Relaxed surfaces of ScHf5N6 (R-3m)

Miller indices refer to the conventional cell with roughly a = 3.2 Å, c = 47.7 Å. A slab's termination, or an adsorbate's site, needn't be the most stable one. Unless it was free, the lattice is the bulk crystal's, which may come from another functional.

A (10-14) slab (20 Hf, 24 N and 4 Sc atoms), relaxed in r2SCAN:
48
Lattice="3.1771 0 0 0 16.3028 0 0 0 27.8187" pbc="T T F"
Hf 0 10.452 7.754
N 1.589 11.97 8.095
N 1.589 9.202 8.71
Hf 0 13.331 8.84
N 1.589 14.798 9.329
Hf 0 8.289 9.948
Sc 0 16.275 9.971
Hf 1.589 10.998 10.267
N 1.589 1.498 10.474
N 0 12.555 10.802
N 1.589 7.167 11.014
Hf 0 2.865 11.151
N 0 9.809 11.419
Hf 1.589 14.002 11.466
N 1.589 4.347 11.624
N 0 15.454 11.968
Hf 0 5.924 12.14
Sc 1.589 0.575 12.616
Hf 1.589 8.752 12.603
Hf 0 11.591 12.936
N 0 2.126 13.091
N 1.589 13.118 13.541
N 0 7.719 13.713
Hf 1.589 3.571 13.761
N 1.589 10.441 14.105
Hf 0 14.589 14.058
N 0 5.043 14.277
N 1.589 16.035 14.728
Hf 1.589 6.569 14.882
Sc 0 1.282 15.203
Hf 0 9.409 15.216
Hf 1.589 12.236 15.679
N 1.589 2.706 15.85
N 0 13.813 16.195
Hf 0 4.159 16.353
N 1.589 8.351 16.4
Hf 1.589 15.295 16.667
N 0 10.993 16.805
N 1.589 5.605 17.017
N 0 0.36 17.345
Hf 0 7.162 17.552
Sc 1.589 1.886 17.848
Hf 1.589 9.871 17.871
N 0 3.363 18.49
Hf 1.589 4.829 18.979
N 0 8.958 19.109
N 0 6.19 19.724
Hf 1.589 7.709 20.064

A (10-14) slab with F added as an adsorbate (1 F, 40 Hf, 48 N and 8 Sc atoms), relaxed in r2SCAN with the first 48 atoms held:
97
Lattice="6.3542 0 0 0 16.3028 0 0 0 27.8187" pbc="T T F"
Hf 0 10.452 6.504
Hf 3.177 10.452 6.504
N 1.589 11.97 6.845
N 4.766 11.97 6.845
N 1.589 9.202 7.46
N 4.766 9.202 7.46
Hf 0 13.331 7.59
Hf 3.177 13.331 7.59
N 1.589 14.798 8.079
N 4.766 14.798 8.079
Hf 0 8.289 8.698
Hf 3.177 8.289 8.698
Sc 0 16.275 8.721
Sc 3.177 16.275 8.721
Hf 1.589 10.998 9.017
Hf 4.766 10.998 9.017
N 1.589 1.498 9.224
N 4.766 1.498 9.224
N 0 12.555 9.552
N 3.177 12.555 9.552
N 1.589 7.167 9.764
N 4.766 7.167 9.764
Hf 0 2.865 9.901
Hf 3.177 2.865 9.901
N 0 9.809 10.169
N 3.177 9.809 10.169
Hf 1.589 14.002 10.216
Hf 4.766 14.002 10.216
N 1.589 4.347 10.374
N 4.766 4.347 10.374
N 0 15.454 10.718
N 3.177 15.454 10.718
Hf 0 5.924 10.89
Hf 3.177 5.924 10.89
Sc 1.589 0.575 11.366
Sc 4.766 0.575 11.366
Hf 1.589 8.752 11.353
Hf 4.766 8.752 11.353
Hf 0 11.591 11.686
Hf 3.177 11.591 11.686
N 0 2.126 11.841
N 3.177 2.126 11.841
N 1.589 13.118 12.291
N 4.766 13.118 12.291
Hf 1.589 3.571 12.511
Hf 4.766 3.571 12.511
N 0 7.719 12.463
N 3.177 7.719 12.463
Hf 0 14.589 12.808
Hf 3.177 14.591 12.809
N 1.589 10.437 12.857
N 4.765 10.437 12.857
N 0 5.041 13.029
N 3.177 5.039 13.027
N 1.588 16.036 13.476
N 4.766 16.036 13.476
Hf 1.588 6.572 13.636
Hf 4.766 6.572 13.636
Sc 0 1.279 13.951
Sc 3.177 1.28 13.951
Hf 0 9.407 13.965
Hf 3.177 9.403 13.966
Hf 1.588 12.232 14.429
Hf 4.766 12.232 14.429
N 1.589 2.714 14.6
N 4.765 2.714 14.6
N 0 13.813 14.942
N 3.177 13.815 14.942
Hf 0 4.164 15.105
Hf 3.177 4.168 15.103
N 1.586 8.355 15.154
N 4.769 8.355 15.154
Hf 1.589 15.3 15.418
Hf 4.765 15.3 15.418
N 0 10.987 15.551
N 3.177 10.993 15.56
N 1.582 5.605 15.772
N 4.772 5.605 15.772
N 0 0.361 16.094
N 3.177 0.361 16.094
Hf 0 7.171 16.328
Hf 3.177 7.162 16.297
Sc 1.589 1.889 16.598
Sc 4.765 1.889 16.598
Hf 1.593 9.864 16.628
Hf 4.762 9.864 16.628
N 0 3.369 17.234
N 3.177 3.368 17.244
Hf 1.593 4.838 17.732
Hf 4.761 4.838 17.732
N 0 8.971 17.802
N 3.177 8.947 17.872
N 0 6.166 18.416
N 3.177 6.208 18.482
Hf 1.581 7.723 18.88
Hf 4.773 7.723 18.88
F 0 8.049 20.339

A (10-14) slab with F added as an adsorbate (1 F, 40 Hf, 48 N and 8 Sc atoms), relaxed in r2SCAN with the first 48 atoms held:
97
Lattice="6.3542 0 0 0 16.3028 0 0 0 27.8187" pbc="T T F"
Hf 0 10.452 6.504
Hf 3.177 10.452 6.504
N 1.589 11.97 6.845
N 4.766 11.97 6.845
N 1.589 9.202 7.46
N 4.766 9.202 7.46
Hf 0 13.331 7.59
Hf 3.177 13.331 7.59
N 1.589 14.798 8.079
N 4.766 14.798 8.079
Hf 0 8.289 8.698
Hf 3.177 8.289 8.698
Sc 0 16.275 8.721
Sc 3.177 16.275 8.721
Hf 1.589 10.998 9.017
Hf 4.766 10.998 9.017
N 1.589 1.498 9.224
N 4.766 1.498 9.224
N 0 12.555 9.552
N 3.177 12.555 9.552
N 1.589 7.167 9.764
N 4.766 7.167 9.764
Hf 0 2.865 9.901
Hf 3.177 2.865 9.901
N 0 9.809 10.169
N 3.177 9.809 10.169
Hf 1.589 14.002 10.216
Hf 4.766 14.002 10.216
N 1.589 4.347 10.374
N 4.766 4.347 10.374
N 0 15.454 10.718
N 3.177 15.454 10.718
Hf 0 5.924 10.89
Hf 3.177 5.924 10.89
Sc 1.589 0.575 11.366
Sc 4.766 0.575 11.366
Hf 1.589 8.752 11.353
Hf 4.766 8.752 11.353
Hf 0 11.591 11.686
Hf 3.177 11.591 11.686
N 0 2.126 11.841
N 3.177 2.126 11.841
N 1.589 13.118 12.291
N 4.766 13.118 12.291
Hf 1.589 3.571 12.511
Hf 4.766 3.571 12.511
N 0 7.719 12.463
N 3.177 7.719 12.463
Hf 0 14.59 12.809
Hf 3.177 14.59 12.809
N 1.589 10.44 12.856
N 4.766 10.434 12.852
N 0 5.036 13.032
N 3.178 5.036 13.032
N 1.589 16.035 13.478
N 4.766 16.037 13.477
Hf 1.588 6.57 13.634
Hf 4.766 6.57 13.637
Sc 0.001 1.277 13.949
Sc 3.177 1.277 13.949
Hf 0.005 9.41 13.967
Hf 3.172 9.41 13.967
Hf 1.588 12.227 14.438
Hf 4.766 12.236 14.424
N 1.589 2.709 14.603
N 4.766 2.713 14.595
N 0 13.815 14.941
N 3.177 13.814 14.941
Hf 0.005 4.16 15.108
Hf 3.172 4.16 15.108
N 1.588 8.356 15.148
N 4.766 8.357 15.146
Hf 1.589 15.3 15.421
Hf 4.766 15.298 15.418
N 3.18 10.995 15.559
N 6.351 10.995 15.559
N 1.588 5.601 15.77
N 4.766 5.594 15.772
N 0 0.357 16.096
N 3.177 0.357 16.096
Hf 0.001 7.164 16.294
Hf 3.177 7.164 16.292
Sc 1.589 1.894 16.605
Sc 4.766 1.882 16.596
Hf 4.766 9.892 16.606
Hf 1.588 9.853 16.651
N 3.182 3.364 17.243
N 6.349 3.364 17.243
Hf 1.588 4.85 17.747
Hf 4.766 4.808 17.73
N 3.182 8.957 17.854
N 6.35 8.957 17.854
N 3.181 6.196 18.462
N 6.35 6.197 18.462
Hf 4.765 7.697 18.738
Hf 1.59 7.723 18.916
F 1.574 8.142 20.818
